Relaxed structures: Fdd2 Y3Ge5(001) on P-3m1 Ta2C(0001)

2 cells of Y3Ge5(001) on 12 of Ta2C(0001), with [1-10] along [11-20]; the film is strained by +3.6% and −2.9% in the plane and −0.2% along its normal. The learned potential PET-MAD placed the film on the substrate, for up to three pairs of terminations. DFT then relaxed up to 6 Å on each side of the interface, with the rest of the substrate held and the rest of the film rigid, and the same atoms of each slab alone.

The interface (36 C, 40 Ge, 72 Ta and 24 Y atoms), relaxed in r2SCAN+rVV10:
172
Lattice="-9.3079 0 0 3.1026 -10.7478 0 0 0 40.32" pbc="T T F"
Ta -4.653 -9.848 6.714
Ta -1.55 -9.848 6.714
Ta 1.552 -9.848 6.714
Ta -6.204 -7.161 6.714
Ta -3.101 -7.161 6.714
Ta 0.001 -7.161 6.714
Ta -7.755 -4.474 6.714
Ta -4.653 -4.474 6.714
Ta -1.55 -4.474 6.714
Ta -6.204 -1.787 6.714
Ta -3.101 -1.787 6.714
Ta 0.001 -1.787 6.714
C -6.201 -10.743 7.981
C -3.098 -10.743 7.981
C 0.005 -10.743 7.981
C -4.649 -8.056 7.981
C -1.547 -8.056 7.981
C 1.556 -8.056 7.981
C -6.201 -5.37 7.981
C -3.098 -5.37 7.981
C 0.005 -5.37 7.981
C -7.752 -2.683 7.981
C -4.649 -2.683 7.981
C -1.547 -2.683 7.981
Ta -6.2 -8.953 9.226
Ta -3.098 -8.953 9.226
Ta 0.005 -8.953 9.226
Ta -4.649 -6.266 9.226
Ta -1.546 -6.266 9.226
Ta 1.556 -6.266 9.226
Ta -6.2 -3.579 9.226
Ta -3.098 -3.579 9.226
Ta 0.005 -3.579 9.226
Ta -7.752 -0.892 9.226
Ta -4.649 -0.892 9.226
Ta -1.546 -0.892 9.226
Ta -4.654 -9.852 11.642
Ta -1.551 -9.852 11.642
Ta 1.551 -9.852 11.642
Ta -6.205 -7.165 11.642
Ta -3.103 -7.165 11.642
Ta 0 -7.165 11.642
Ta -7.757 -4.478 11.642
Ta -4.654 -4.478 11.642
Ta -1.551 -4.478 11.642
Ta -6.205 -1.791 11.642
Ta -3.103 -1.791 11.642
Ta 0 -1.791 11.642
C -4.654 -8.061 12.894
C -1.551 -8.061 12.894
C 1.551 -8.061 12.894
C -6.205 -5.374 12.894
C -3.103 -5.374 12.894
C 0 -5.374 12.894
C -7.757 -2.687 12.894
C -4.654 -2.687 12.894
C -1.551 -2.687 12.894
C -6.205 0 12.894
C -3.103 0 12.894
C 0 0 12.894
Ta -6.205 -8.957 14.146
Ta -3.103 -8.957 14.146
Ta 0 -8.957 14.146
Ta -4.654 -6.269 14.146
Ta -1.551 -6.269 14.146
Ta 1.551 -6.269 14.146
Ta -6.205 -3.583 14.146
Ta -3.103 -3.583 14.146
Ta 0 -3.583 14.146
Ta -7.757 -0.896 14.146
Ta -4.654 -0.896 14.146
Ta -1.551 -0.896 14.146
Ta -4.652 -9.861 16.57
Ta -1.541 -9.865 16.571
Ta 1.56 -9.859 16.567
Ta -6.232 -7.17 16.602
Ta -3.108 -7.188 16.598
Ta -0.018 -7.157 16.61
Ta -7.778 -4.495 16.606
Ta -4.65 -4.509 16.582
Ta -1.558 -4.494 16.635
Ta -6.197 -1.811 16.569
Ta -3.086 -1.815 16.573
Ta 0.015 -1.805 16.595
C -6.173 -10.741 17.817
C -4.66 -8.094 17.823
C -1.56 -8.071 17.843
C 1.506 -8.041 17.842
C -3.122 -5.401 17.837
C -7.746 -2.687 17.844
C -4.62 -2.705 17.787
C -1.55 -2.678 17.829
C -6.18 -0.026 17.793
C -3.09 -0.023 17.781
C -6.213 -5.369 17.85
C -0.029 -5.361 17.895
Ta -0.006 -8.995 19.041
Ta -6.236 -8.934 19.048
Ta -6.167 -3.558 19.014
Ta -4.604 -0.93 19.046
Ta -1.527 -0.85 19.038
Ta -3.107 -9.005 19.056
Ta -4.673 -6.327 19.067
Ta -3.103 -3.611 19.133
Ta -0.022 -3.519 19.143
Ta -7.718 -0.858 19.078
Ta -1.6 -6.29 19.164
Ta 1.507 -6.216 19.155
Ge -7.521 -4.186 21.04
Ge -4.904 -9.736 21.071
Ge 0.059 -7.461 21.065
Ge -1.853 -2.308 21.104
Ge -3.54 -5.413 21.162
Ge -5.681 -0.054 21.207
Y -4.77 -2.859 22.008
Y 0.674 -10.271 22.1
Y -6.422 -6.758 22.114
Y -2.724 -7.952 22.162
Y -0.755 -4.913 22.203
Y -8.529 -1.616 22.242
Ge -5.897 -9.461 23.32
Ge -0.098 -7.689 23.521
Ge -7.298 -4.077 23.465
Ge -2.018 -2.56 23.555
Ge -3.322 -4.932 23.688
Ge -1.63 -10.004 23.986
Ge -6.215 -1.722 24.246
Ge -4.633 -7.334 24.31
Ge -0.757 -0.463 24.649
Ge 0.867 -5.772 24.853
Y 1.726 -8.466 25.622
Y 0.132 -3.055 25.614
Y -4.036 -10.114 25.694
Y -1.955 -6.681 25.681
Y -5.524 -4.761 25.67
Y -3.564 -1.312 25.715
Ge -1.086 -9.316 26.733
Ge -4.883 -7.515 26.73
Ge -2.637 -3.942 26.733
Ge -6.434 -2.141 26.73
Ge 1.087 -10.434 27.682
Ge -7.052 -6.4 27.685
Ge -0.464 -5.06 27.682
Ge -8.603 -1.026 27.685
Ge -2.985 -8.412 28.163
Ge -4.536 -3.038 28.163
Y -3.767 -5.726 29.01
Y -5.318 -0.352 29.01
Y -5.839 -9.255 29.076
Y -0.125 -7.578 29.072
Y -7.391 -3.881 29.076
Y -1.676 -2.204 29.072
Ge 0.559 -10.188 30.167
Ge -6.529 -6.65 30.171
Ge -0.992 -4.814 30.167
Ge -8.08 -1.276 30.171
Ge -3.914 -9.99 31.223
Ge -2.058 -6.848 31.213
Ge -5.465 -4.616 31.223
Ge -3.609 -1.474 31.213
Ge 1.669 -8.421 31.666
Ge 0.117 -3.047 31.666
Y 0.896 -5.73 32.445
Y -0.656 -0.356 32.445
Y -1.256 -9.399 32.595
Y -4.709 -7.434 32.606
Y -2.807 -4.025 32.595
Y -6.261 -2.06 32.606
Ge -1.785 -6.603 33.644
Ge -3.337 -1.229 33.644
Ge -4.183 -10.231 33.652
Ge -5.735 -4.857 33.652

The strained slab of Fdd2 Y3Ge5(001) alone (40 Ge and 24 Y atoms), relaxed in r2SCAN+rVV10:
64
Lattice="-9.3079 0 0 3.1026 -10.7478 0 0 0 25.92" pbc="T T F"
Ge -5.678 -9.287 6.535
Ge -0.324 -7.565 6.535
Ge -7.23 -3.913 6.534
Ge -1.875 -2.191 6.535
Y 0.754 -10.164 7.706
Y -6.756 -6.687 7.706
Y -0.799 -4.791 7.705
Y -8.309 -1.313 7.706
Y -3.001 -8.426 7.762
Y -4.553 -3.05 7.762
Ge -3.779 -5.738 8.403
Ge -5.33 -0.364 8.411
Ge -5.893 -9.359 8.944
Ge -0.113 -7.49 8.944
Ge -7.446 -3.986 8.943
Ge -1.666 -2.117 8.945
Ge -1.212 -9.44 10.024
Ge -4.785 -7.412 10.022
Ge -2.766 -4.068 10.023
Ge -6.339 -2.04 10.023
Ge 0.879 -5.74 10.402
Ge -0.673 -0.366 10.401
Y -3.977 -10.16 11.307
Y 1.653 -8.427 11.281
Y -2.025 -6.693 11.308
Y -5.528 -4.786 11.307
Y 0.101 -3.053 11.281
Y -3.576 -1.319 11.308
Ge -1.103 -9.327 12.456
Ge -4.9 -7.526 12.453
Ge -2.654 -3.953 12.456
Ge -6.451 -2.152 12.453
Ge 1.07 -10.445 13.405
Ge -7.069 -6.411 13.409
Ge -0.481 -5.071 13.405
Ge -8.62 -1.038 13.409
Ge -3.002 -8.423 13.886
Ge -4.553 -3.049 13.886
Y -3.784 -5.737 14.733
Y -5.335 -0.363 14.733
Y -5.856 -9.266 14.799
Y -0.142 -7.589 14.796
Y -7.408 -3.893 14.799
Y -1.693 -2.215 14.796
Ge 0.542 -10.199 15.89
Ge -6.546 -6.662 15.895
Ge -1.009 -4.825 15.89
Ge -8.097 -1.288 15.895
Ge -3.931 -10.001 16.947
Ge -2.075 -6.86 16.936
Ge -5.482 -4.627 16.947
Ge -3.626 -1.486 16.936
Ge 1.652 -8.432 17.389
Ge 0.1 -3.058 17.389
Y 0.879 -5.741 18.169
Y -0.673 -0.367 18.169
Y -1.273 -9.41 18.319
Y -4.726 -7.445 18.329
Y -2.824 -4.036 18.319
Y -6.277 -2.071 18.329
Ge -4.2 -10.242 19.375
Ge -1.802 -6.614 19.367
Ge -5.752 -4.869 19.375
Ge -3.354 -1.24 19.367
